Relaxed structures from a DFT study of interstitial H near the interface of amorphous Al2O3 on amorphous InGa3Zn2O8

They can include metastable forms and reference structures, such as a clean host or a free molecule. Learned potentials proposed many of the starting structures, and made any amorphous part.

A periodic cell (Al52Ga30HIn10O158Zn20, charge -1), relaxed in r2SCAN:
271
Lattice="11 0 0 0 11 0 0 0 25.3497" pbc="T T T"
Ga 8.299 3.915 0.137
O 0.292 9.938 0.271
In 2.485 3.898 0.426
Zn 3.588 0.693 0.689
O 5.46 7.16 0.702
O 7.748 8.895 0.842
Zn 7.989 0.843 0.945
Ga 5.477 5.226 0.983
Ga 3.434 7.33 1.008
Ga 9.56 9.065 0.984
O 5.74 3.227 1.202
O 3.614 5.444 1.235
O 1.516 7.739 1.198
O 8.97 5.327 1.253
In 10.979 6.194 1.257
O 8.901 2.684 1.531
O 2.99 2.304 1.682
Zn 10.874 2.882 1.674
O 3.306 10.106 1.716
O 0.39 1.024 1.756
Zn 1.451 9.696 1.873
O 6.445 0.45 2.114
O 9.112 10.531 2.207
O 0.72 4.458 2.352
O 9.906 7.746 2.392
Ga 6.003 2.123 2.619
O 5.973 5.513 2.816
Zn 8.326 6.4 2.786
O 3.93 7.816 2.808
Ga 10.398 0.367 3.193
Zn 8.666 3.662 3.183
In 7.321 9.904 3.255
Ga 5.613 7.275 3.409
Ga 3.843 9.83 3.441
Ga 2.796 2.007 3.453
O 7.311 7.861 3.478
O 0.451 9.811 3.619
O 4.624 2.539 3.873
O 7.258 2.494 3.947
Zn 4.734 4.573 3.897
O 0.998 6.709 3.928
Ga 10.761 8.06 3.996
O 2.881 0.34 4.123
Ga 1.244 4.804 4.091
O 10.008 1.82 4.29
O 8.772 5.17 4.293
O 5.447 9.734 4.319
Zn 2.835 7.122 4.388
O 1.718 2.923 4.582
O 3.087 5.165 4.713
O 8.569 10.641 4.906
O 2.962 8.927 5.069
Ga 8.28 1.483 5.168
O 5.047 7.198 5.207
Zn 1.639 10.362 5.159
Ga 5.479 2.458 5.563
O 5.888 4.27 5.627
O 10.099 8.007 5.682
Zn 10.695 2.883 5.847
O 0.508 4.68 5.845
Ga 4.649 8.876 5.97
O 6.64 1.168 6.133
In 7.829 4.942 6.168
O 8.75 2.835 6.486
In 2.43 3.857 6.535
Zn 4.799 5.823 6.455
Zn 10.743 6.303 6.615
In 9.064 9.553 6.647
O 4.039 2.438 6.742
O 0.536 10.318 6.68
O 4.547 10.453 6.994
O 7.043 9.138 7.204
O 0.954 2.443 7.441
Ga 6.329 10.819 7.395
O 9.162 5.727 7.479
O 1.31 7.054 7.502
O 6.31 5.989 7.681
Ga 0.817 8.755 7.739
Zn 1.515 0.577 7.758
O 3.612 5.082 7.781
O 4.202 8.051 7.819
O 8.785 0.23 8.064
Ga 4.438 1.917 8.452
In 8.034 2.216 8.466
O 10.082 8.887 8.477
O 6.118 1.17 8.713
Zn 2.867 6.712 8.711
Ga 3.854 9.781 8.675
In 6.164 7.814 8.788
O 3.147 0.731 8.897
O 2.004 9.545 8.866
Ga 5.449 4.82 8.97
O 7.122 3.977 9.126
Ga 0.364 2.722 9.202
Zn 8.754 5.125 9.248
O 9.65 3.217 9.53
O 5.484 9.706 9.64
O 0.227 0.858 9.697
O 4.495 3.285 9.675
O 1.603 3.939 9.831
Ga 9.574 10.899 9.751
Ga 9.506 7.902 9.917
O 4.864 6.288 9.988
O 7.779 7.323 9.989
Zn 1.885 0.022 10.349
O 10.062 6.221 10.356
Zn 6.306 0.239 10.564
O 8.217 0.988 10.559
O 2.096 6.912 10.625
Ga 3.073 3.335 10.828
O 9.804 9.465 10.992
In 0.732 5.38 11.19
O 2.99 9.79 11.293
O 2.443 1.727 11.496
In 9.162 2.58 11.664
Zn 7.856 6.3 11.733
Ga 4.449 6.351 11.782
Ga 2.202 8.279 11.888
O 5.318 1.017 12.058
O 10.997 3.521 12.069
O 8.21 4.448 12.132
O 3.536 4.657 12.051
O 6.096 6.885 12.426
Zn 3.671 0.156 12.495
O 10.294 1.035 12.811
Ga 1.067 1.527 12.774
Ga 9.866 9.111 12.846
O 3.51 7.475 12.973
O 8.526 7.825 12.971
O 0.644 8.332 12.993
O 0.663 5.646 13.292
Ga 6.193 1.85 13.404
O 1.976 0.037 13.485
Ga 6.766 8.229 13.543
O 8.039 2.096 13.612
O 5.999 3.663 13.669
Al 0.169 4.056 13.845
Zn 4.118 4.111 13.772
Al 7.84 4.082 13.821
O 6.597 10.028 13.775
O 1.393 2.776 14.027
Al 0.731 7.067 14.272
O 9.729 10.013 14.445
Ga 9.463 0.932 14.578
O 9.546 4.012 14.586
O 7.516 5.6 14.784
Al 3.777 7.506 14.815
O 4.228 5.701 15.004
O 5.54 1.352 15.122
O 5.799 7.61 15.093
O 3.424 9.308 15.085
Al 2.054 10.472 15.129
O 2.125 6.82 15.263
O 10.371 7.28 15.336
Al 6.508 10.835 15.312
O 3.333 3.429 15.516
Al 5.901 5.786 15.621
Al 8.808 6.487 15.713
Al 1.526 2.51 15.806
O 0.858 4.301 15.837
Al 2.561 5.138 15.846
O 8.098 0.37 15.91
O 10.583 1.907 15.873
O 2.354 0.953 16.031
Al 9.995 8.994 15.956
O 0.729 9.658 16.026
O 8.309 8.208 16.081
Al 4.837 2.693 16.173
Al 9.863 3.569 16.375
O 5.869 4.123 16.479
O 5.794 9.796 16.517
Al 6.647 8.209 16.743
Al 4.128 9.356 16.735
O 8.167 2.87 16.947
O 9.056 5.185 16.918
O 4.117 7.64 16.998
O 6.746 6.369 17.179
Al 7.393 4.424 17.361
Al 8.054 1.21 17.477
O 2.656 5.306 17.593
O 2.972 10.195 17.637
O 4.404 1.946 17.672
O 1.645 2.584 17.747
Al 1.224 9.624 17.761
Al 2.779 1.026 17.908
Al 2.951 6.978 18.137
O 10.28 9.129 18.091
O 10.414 3.478 18.192
O 1.482 7.946 18.192
O 6.633 0.61 18.327
Al 1.297 4.339 18.352
O 1.006 0.234 18.542
O 9.466 0.826 18.47
Al 0.024 1.815 18.518
O 6.965 8.539 18.465
O 0.217 5.72 18.621
Al 7.351 6.834 18.939
Al 10.85 7.438 18.949
Al 9.56 5.05 18.997
O 7.617 4.77 19.084
O 9.097 6.861 19.089
Al 5.236 1.55 19.225
Al 9.565 10.264 19.345
Al 6.479 10.054 19.396
O 4.822 9.338 19.618
O 3.475 0.926 19.673
O 3.563 6.809 19.76
O 6.082 2.887 20.145
O 1.996 4.246 20.057
O 6.061 6.431 20.086
O 0.583 1.92 20.224
O 8.073 10.106 20.23
Al 1.139 0.168 20.431
Al 6.231 4.684 20.532
O 2.208 9.72 20.526
O 5.789 0.438 20.61
Al 5.007 7.828 20.635
O 9.845 4.687 20.736
O 0.293 7.52 20.654
Al 3.891 10.444 20.682
O 10.576 10.356 20.746
Al 3.034 5.511 20.804
Al 1.409 3.041 21.246
O 4.462 4.613 21.348
Al 6.649 1.766 21.535
Al 1.821 8.175 21.523
Al 0.138 5.859 21.564
O 6.365 8.598 21.565
O 1.916 6.286 21.909
O 3.696 8.257 21.873
Al 7.696 9.6 21.895
O 8.334 2.264 22.042
O 7.269 4.859 22.038
Al 8.888 4.047 22.128
O 1.207 0.406 22.203
O 2.794 2.474 22.24
O 0.57 4.033 22.399
O 4.033 10.918 22.495
Al 10.769 10.259 22.567
Al 4.205 3.446 22.651
O 7.12 0.123 22.828
O 5.654 2.481 22.82
O 9.987 6.205 22.805
O 9.186 9.173 22.766
Al 2.626 0.855 23.034
O 0.91 8.867 23.029
O 5.088 6.433 23.323
Al 6.667 5.827 23.42
Al 4.293 7.942 23.484
Al 8.473 1.214 23.617
Al 9.337 7.567 23.569
Al 5.454 10.809 23.596
O 10.188 0.607 23.753
O 9.347 3.941 23.909
O 7.649 7.191 24.01
Al 0.095 4.068 24.058
O 5.494 9.145 24.185
O 4.086 3.577 24.411
O 2.953 8.03 24.632
O 2.166 0.63 24.683
O 7.508 2.263 24.735
Al 5.707 2.647 24.745
Al 1.125 8.42 24.78
O 5.117 0.935 24.889
O 6.654 4.745 24.865
O 0.989 5.235 25.012
O 10.325 7.752 25.041
H 8.368 10.978 25.004
O 0.544 2.677 25.097
Al 0.459 0.796 25.2
Al 6.619 8.142 25.159

A periodic cell (Al52Ga30HIn10O158Zn20, net moment 1 μB), relaxed in r2SCAN:
271
Lattice="11 0 0 0 11 0 0 0 25.3497" pbc="T T T"
Ga 8.367 3.874 0.163
O 0.374 10.086 0.22
O 7.853 9.41 0.267
In 2.629 3.925 0.439
Zn 7.12 0.222 0.495
Zn 3.687 0.675 0.671
O 5.65 7.171 0.724
Ga 5.58 5.263 0.994
Ga 3.385 7.373 1.017
Ga 9.607 9.198 0.981
O 3.714 5.503 1.14
O 1.482 7.657 1.139
O 5.795 3.184 1.17
O 8.966 5.308 1.216
In 0.008 6.143 1.334
H 8.887 1.81 1.562
O 2.982 2.276 1.636
Zn 0.237 2.619 1.61
O 9.183 2.737 1.556
O 3.271 10.123 1.718
Zn 1.379 10.246 1.95
O 6.203 0.348 2.176
O 9.134 10.697 2.155
O 9.837 7.805 2.303
O 0.707 4.342 2.351
O 0.752 1.064 2.582
Ga 5.95 2.108 2.636
O 5.994 5.51 2.826
Zn 8.279 6.382 2.776
O 3.938 7.819 2.764
O 7.265 8.015 3.017
Ga 2.545 1.856 3.397
Zn 8.898 3.625 3.356
Ga 5.637 7.308 3.367
Ga 3.874 9.817 3.431
In 7.329 10.038 3.408
Ga 10.265 0.343 3.544
O 0.887 6.632 3.748
O 0.396 9.756 3.694
O 7.361 2.45 3.752
O 4.56 2.517 3.826
Zn 4.726 4.542 3.898
Ga 10.696 8.027 3.95
Ga 1.239 4.73 4.088
O 2.973 0.289 4.212
Zn 2.719 7.108 4.242
O 8.717 5.247 4.302
O 5.467 9.659 4.34
O 9.915 2.029 4.409
O 1.78 2.942 4.631
O 3.072 5.236 4.657
O 8.744 10.762 4.868
O 2.994 8.818 5.032
Ga 8.186 1.612 5.214
O 5.262 7.163 5.189
Zn 1.688 10.254 5.176
Ga 5.28 2.386 5.559
O 5.827 4.173 5.612
O 10.016 7.995 5.635
O 0.479 4.72 5.835
O 6.528 1.084 5.95
Zn 10.545 3.012 6.038
Ga 4.662 8.787 5.963
In 7.729 5.01 6.185
Zn 4.75 5.799 6.393
O 8.575 2.917 6.556
In 2.371 3.866 6.565
Zn 10.705 6.342 6.623
In 9.127 9.592 6.681
O 0.602 10.292 6.724
O 3.912 2.375 6.776
O 4.516 10.403 6.958
O 7.084 9.166 7.159
Ga 6.29 10.813 7.328
O 0.874 2.491 7.481
O 9.142 5.719 7.476
O 1.291 7.049 7.519
O 6.287 5.952 7.638
Zn 1.512 0.658 7.711
O 3.603 5.075 7.756
O 4.23 8.01 7.767
Ga 0.851 8.754 7.825
O 8.825 0.288 8.034
Ga 4.397 1.897 8.476
In 7.988 2.245 8.541
O 10.097 8.924 8.516
O 6.096 1.165 8.638
Ga 3.857 9.751 8.648
Zn 2.887 6.711 8.694
In 6.19 7.799 8.748
O 3.11 0.688 8.887
Ga 5.446 4.815 8.972
O 2.057 9.421 8.991
O 7.111 4.014 9.245
Ga 0.352 2.733 9.278
Zn 8.759 5.153 9.257
O 9.63 3.233 9.548
O 5.486 9.685 9.606
O 0.234 0.863 9.736
O 4.491 3.275 9.673
Ga 9.579 10.905 9.734
O 1.625 3.965 9.813
O 4.866 6.305 9.95
Ga 9.502 7.919 9.945
O 7.787 7.29 9.97
O 10.11 6.25 10.339
Zn 1.879 10.997 10.352
Zn 6.288 0.209 10.543
O 8.186 0.983 10.542
O 2.216 6.926 10.674
Ga 3.079 3.359 10.832
O 9.779 9.482 11.012
In 0.79 5.434 11.147
O 3.006 9.844 11.366
O 2.446 1.772 11.529
In 9.112 2.583 11.643
Zn 7.802 6.296 11.73
Ga 4.382 6.407 11.731
Ga 2.213 8.331 11.919
O 5.326 1.051 12.029
O 10.996 3.518 11.96
O 3.52 4.694 12.044
O 8.252 4.479 12.178
O 6.05 6.913 12.4
Zn 3.663 0.24 12.514
O 10.283 1.11 12.841
Ga 1.063 1.595 12.794
Ga 9.846 9.102 12.85
O 3.495 7.496 13.008
O 8.501 7.822 12.977
O 0.642 8.344 13.005
O 0.632 5.65 13.275
Ga 6.187 1.887 13.377
O 1.956 0.115 13.511
Ga 6.736 8.248 13.511
O 8.029 2.137 13.631
O 5.994 3.697 13.682
Al 0.05 4.063 13.659
Al 7.838 4.093 13.847
Zn 4.122 4.176 13.756
O 6.592 10.045 13.762
O 1.28 2.878 14.082
Al 0.732 7.063 14.265
O 9.733 10.031 14.436
Ga 9.467 0.955 14.582
O 9.572 4.049 14.615
O 7.523 5.609 14.808
Al 3.762 7.52 14.827
O 4.232 5.725 15.032
O 5.535 1.376 15.094
O 5.798 7.631 15.089
O 3.386 9.328 15.093
Al 2.025 10.501 15.127
O 2.112 6.802 15.279
O 10.375 7.293 15.331
Al 6.506 10.865 15.289
O 3.319 3.447 15.494
Al 5.905 5.807 15.624
Al 8.816 6.505 15.714
Al 1.48 2.525 15.843
O 8.1 0.39 15.899
O 10.575 1.915 15.917
Al 2.595 5.144 15.886
Al 9.992 9.006 15.932
O 2.327 0.974 16.047
O 0.715 9.682 16.045
Al 4.839 2.723 16.131
O 8.314 8.225 16.085
O 0.899 4.291 16.171
Al 9.902 3.597 16.404
O 5.872 4.143 16.484
O 5.783 9.835 16.502
Al 6.636 8.238 16.71
Al 4.114 9.402 16.72
O 8.182 2.904 16.947
O 9.069 5.215 16.943
O 4.122 7.69 17.008
O 6.748 6.395 17.181
Al 7.397 4.45 17.358
Al 8.083 1.242 17.452
O 4.407 1.968 17.627
O 2.737 5.341 17.63
O 2.973 10.227 17.665
O 1.641 2.536 17.831
Al 1.215 9.653 17.769
Al 2.788 1.055 17.905
Al 2.968 7.016 18.147
O 10.281 9.126 18.102
O 10.403 3.481 18.246
Al 1.265 4.375 18.204
O 6.646 0.65 18.294
O 1.509 8 18.259
O 6.959 8.579 18.433
O 9.459 0.838 18.497
O 0.98 0.206 18.637
Al 0.033 1.822 18.572
O 0.22 5.773 18.573
Al 7.359 6.879 18.912
Al 9.577 5.088 18.964
Al 10.86 7.465 18.963
O 7.623 4.81 19.086
O 9.099 6.899 19.122
Al 5.25 1.597 19.161
Al 6.492 10.103 19.329
Al 9.554 10.256 19.32
O 3.53 0.971 19.646
O 4.848 9.371 19.643
O 3.554 6.855 19.788
O 1.96 4.287 20.018
O 6.053 2.963 20.079
O 6.066 6.489 20.071
O 8.06 10.066 20.213
O 0.563 1.885 20.319
Al 1.066 0.167 20.525
Al 6.255 4.75 20.488
O 5.853 0.505 20.58
Al 4.99 7.848 20.643
Al 3.912 10.509 20.621
O 9.912 4.728 20.696
O 0.309 7.527 20.692
O 2.221 9.82 20.685
Al 3.027 5.511 20.776
O 10.542 10.314 20.764
Al 1.421 3.089 21.198
O 4.47 4.635 21.344
Al 6.661 1.885 21.41
Al 0.153 5.853 21.557
Al 1.853 8.148 21.565
O 6.297 8.585 21.664
O 8.329 2.355 21.936
O 1.911 6.241 21.934
O 3.685 8.2 21.91
Al 7.683 9.533 21.859
O 7.284 4.909 22.013
O 2.826 2.444 22.144
Al 8.967 4.239 22.137
O 0.553 3.951 22.425
O 4.093 10.928 22.415
O 1.07 0.397 22.471
Al 10.618 10.004 22.51
Al 4.238 3.422 22.607
O 9.147 8.934 22.642
O 7.209 0.052 22.848
O 5.728 2.48 22.803
O 9.903 6.032 22.806
Al 2.703 0.844 22.943
O 0.889 8.799 23.054
Al 8.484 1.323 23.395
Al 6.652 5.775 23.439
O 5.071 6.368 23.43
Al 4.307 7.901 23.507
Al 5.507 10.746 23.467
Al 9.335 7.445 23.604
O 9.921 0.328 23.663
O 9.331 3.762 23.906
Al 0.096 3.837 24.081
O 7.669 7.086 24.087
O 5.485 9.131 24.179
O 4.115 3.463 24.369
Al 0.557 0.63 24.495
O 2.359 0.634 24.609
O 2.979 8.08 24.649
Al 5.793 2.656 24.723
O 6.696 4.556 24.791
Al 1.141 8.439 24.846
O 5.309 0.833 24.873
O 7.634 1.953 24.851
O 0.389 2.332 24.995
O 10.32 7.825 25.026
O 0.948 4.977 25.081
Al 6.683 8.185 25.107

A periodic cell (Al52Ga30HIn10O158Zn20, charge +1), relaxed in r2SCAN:
271
Lattice="11 0 0 0 11 0 0 0 25.3497" pbc="T T T"
Ga 8.366 3.861 0.164
O 0.364 10.078 0.234
O 7.85 9.403 0.288
In 2.652 3.928 0.412
Zn 7.107 0.213 0.488
Zn 3.681 0.687 0.668
O 5.699 7.169 0.783
Ga 5.594 5.264 0.996
Ga 3.357 7.362 1.032
Ga 9.606 9.191 0.987
O 3.723 5.503 1.144
O 1.464 7.635 1.147
O 5.786 3.179 1.171
O 8.941 5.296 1.235
In 10.977 6.135 1.324
H 8.89 1.8 1.559
O 2.956 2.293 1.638
Zn 0.25 2.631 1.602
O 9.184 2.727 1.558
O 3.263 10.15 1.736
Zn 1.373 10.269 1.949
O 6.217 0.354 2.184
O 9.131 10.685 2.175
O 9.834 7.798 2.314
O 0.613 4.355 2.402
O 0.743 1.075 2.591
Ga 5.962 2.114 2.638
O 5.992 5.497 2.84
Zn 8.273 6.377 2.796
O 3.928 7.83 2.764
O 7.275 8.007 3.086
Zn 8.915 3.633 3.342
Ga 5.629 7.301 3.34
Ga 2.532 1.865 3.399
Ga 3.869 9.836 3.442
In 7.327 10.035 3.408
Ga 10.261 0.346 3.548
O 0.39 9.765 3.7
O 4.563 2.518 3.826
O 7.367 2.462 3.76
O 0.896 6.65 3.799
Zn 4.714 4.54 3.898
Ga 10.697 8.035 3.955
Ga 1.221 4.747 4.106
O 2.966 0.309 4.229
O 8.723 5.237 4.319
Zn 2.732 7.115 4.264
O 5.462 9.689 4.349
O 9.917 2.019 4.426
O 1.773 2.953 4.636
O 3.069 5.233 4.668
O 8.73 10.764 4.879
O 2.988 8.838 5.035
Ga 8.186 1.619 5.216
O 5.23 7.175 5.173
Zn 1.679 10.27 5.178
Ga 5.283 2.392 5.555
O 5.827 4.178 5.621
O 10.006 8.007 5.638
O 0.479 4.717 5.861
O 6.531 1.098 5.964
Zn 10.551 3.007 6.042
Ga 4.657 8.8 5.958
In 7.723 5.003 6.19
Zn 4.742 5.812 6.384
O 8.583 2.914 6.565
In 2.374 3.862 6.563
Zn 10.694 6.347 6.619
In 9.122 9.599 6.681
O 0.575 10.302 6.713
O 3.922 2.387 6.777
O 4.51 10.412 6.959
O 7.083 9.181 7.161
Ga 6.279 10.82 7.33
O 0.882 2.481 7.487
O 9.13 5.727 7.474
O 1.287 7.059 7.5
O 6.274 5.969 7.632
Zn 1.493 0.634 7.748
O 3.598 5.084 7.751
O 4.22 8.023 7.773
Ga 0.84 8.757 7.808
O 8.835 0.291 8.037
Ga 4.401 1.91 8.477
In 7.99 2.243 8.542
O 10.09 8.918 8.504
O 6.099 1.173 8.64
Ga 3.848 9.764 8.648
Zn 2.872 6.714 8.692
In 6.176 7.808 8.748
O 3.118 0.706 8.893
Ga 5.434 4.827 8.962
O 2.035 9.475 8.952
O 7.102 4.018 9.209
Ga 0.353 2.741 9.278
Zn 8.746 5.155 9.254
O 9.628 3.233 9.544
O 5.486 9.7 9.594
O 0.238 0.868 9.727
O 4.487 3.29 9.669
Ga 9.584 10.914 9.737
O 1.62 3.974 9.81
Ga 9.492 7.926 9.938
O 4.855 6.311 9.953
O 7.775 7.311 9.963
O 10.077 6.251 10.343
Zn 1.892 0.022 10.368
Zn 6.287 0.215 10.544
O 8.191 0.989 10.535
O 2.148 6.945 10.629
Ga 3.075 3.369 10.832
O 9.784 9.491 10.998
In 0.766 5.439 11.145
O 3.012 9.832 11.341
O 2.444 1.776 11.519
In 9.121 2.582 11.651
Zn 7.837 6.304 11.731
Ga 4.431 6.391 11.75
Ga 2.216 8.317 11.898
O 5.325 1.046 12.024
O 10.997 3.526 11.956
O 3.528 4.698 12.04
O 8.252 4.475 12.161
O 6.083 6.909 12.402
Zn 3.677 0.211 12.516
O 10.295 1.105 12.828
Ga 1.075 1.59 12.8
Ga 9.863 9.112 12.844
O 3.506 7.487 12.98
O 8.518 7.834 12.957
O 0.65 8.346 12.991
O 0.628 5.655 13.266
Ga 6.19 1.886 13.373
O 1.97 0.105 13.499
Ga 6.757 8.251 13.518
O 8.034 2.132 13.611
O 5.997 3.696 13.66
Al 0.058 4.065 13.663
Al 7.84 4.097 13.837
Zn 4.122 4.168 13.758
O 6.598 10.049 13.752
O 1.293 2.88 14.073
Al 0.732 7.067 14.26
O 9.742 10.035 14.43
Ga 9.472 0.955 14.579
O 9.572 4.042 14.603
O 7.529 5.614 14.794
Al 3.769 7.518 14.812
O 4.239 5.725 15.019
O 5.538 1.376 15.085
O 5.802 7.633 15.08
O 3.394 9.324 15.076
Al 2.032 10.498 15.123
O 2.119 6.802 15.26
O 10.376 7.295 15.325
Al 6.511 10.866 15.284
O 3.325 3.448 15.49
Al 5.912 5.808 15.618
Al 8.817 6.506 15.716
Al 1.485 2.525 15.839
O 8.104 0.392 15.892
O 10.579 1.914 15.902
Al 2.597 5.147 15.881
Al 9.995 9.007 15.933
O 2.333 0.973 16.035
O 0.722 9.679 16.036
Al 4.844 2.722 16.129
O 8.313 8.229 16.071
O 0.9 4.291 16.155
Al 9.904 3.594 16.398
O 5.88 4.142 16.471
O 5.786 9.835 16.494
Al 6.638 8.239 16.706
Al 4.118 9.397 16.707
O 8.187 2.9 16.943
O 9.073 5.21 16.936
O 4.126 7.687 17.001
O 6.756 6.396 17.172
Al 8.087 1.238 17.45
Al 7.402 4.446 17.354
O 4.412 1.967 17.622
O 2.737 5.341 17.624
O 2.977 10.224 17.652
O 1.644 2.534 17.822
Al 1.219 9.65 17.762
Al 2.792 1.051 17.9
Al 2.974 7.015 18.147
O 10.282 9.124 18.091
O 10.408 3.477 18.241
Al 1.27 4.371 18.206
O 6.65 0.649 18.291
O 1.513 7.998 18.255
O 6.963 8.579 18.428
O 9.463 0.831 18.494
O 0.988 0.202 18.633
Al 0.037 1.817 18.573
O 0.225 5.768 18.576
Al 7.363 6.878 18.908
Al 9.58 5.084 18.963
Al 10.864 7.462 18.959
O 7.625 4.809 19.082
O 9.103 6.897 19.116
Al 5.253 1.597 19.157
Al 6.495 10.102 19.323
Al 9.552 10.248 19.317
O 3.535 0.968 19.639
O 4.856 9.367 19.652
O 3.556 6.853 19.789
O 1.967 4.279 20.018
O 6.052 2.965 20.079
O 6.072 6.49 20.071
O 8.059 10.055 20.215
O 0.568 1.877 20.319
Al 1.068 0.159 20.521
Al 6.259 4.752 20.486
O 5.856 0.505 20.579
Al 4.991 7.845 20.649
Al 3.92 10.513 20.62
O 9.913 4.724 20.697
O 0.311 7.527 20.69
O 2.229 9.819 20.693
Al 3.028 5.509 20.777
O 10.544 10.306 20.759
Al 1.424 3.083 21.198
Al 6.664 1.886 21.406
O 4.475 4.642 21.355
Al 0.152 5.853 21.552
Al 1.855 8.142 21.568
O 6.29 8.573 21.689
O 8.331 2.349 21.941
O 1.907 6.233 21.935
O 3.684 8.181 21.922
Al 7.679 9.522 21.861
O 7.284 4.907 22.017
O 2.829 2.431 22.142
Al 8.969 4.236 22.14
O 0.556 3.938 22.429
O 4.096 10.918 22.419
O 1.064 0.388 22.479
Al 10.616 9.995 22.506
Al 4.243 3.41 22.596
O 9.147 8.926 22.641
O 5.733 2.472 22.804
O 9.909 6.025 22.809
O 7.208 0.037 22.858
Al 2.701 0.831 22.943
O 0.886 8.791 23.062
Al 8.48 1.308 23.395
Al 6.652 5.769 23.444
O 5.071 6.365 23.493
Al 4.303 7.899 23.521
Al 5.506 10.733 23.471
Al 9.335 7.438 23.601
O 9.916 0.315 23.668
O 9.331 3.764 23.914
Al 0.095 3.823 24.082
O 7.672 7.079 24.091
O 5.48 9.125 24.203
O 4.121 3.453 24.361
Al 0.553 0.62 24.487
O 2.355 0.624 24.611
Al 5.799 2.65 24.719
O 2.976 8.079 24.669
O 6.697 4.547 24.797
O 5.309 0.828 24.879
O 7.635 1.946 24.854
Al 1.133 8.431 24.852
O 0.385 2.319 24.998
O 10.313 7.812 25.035
O 0.943 4.952 25.105
Al 6.688 8.173 25.113
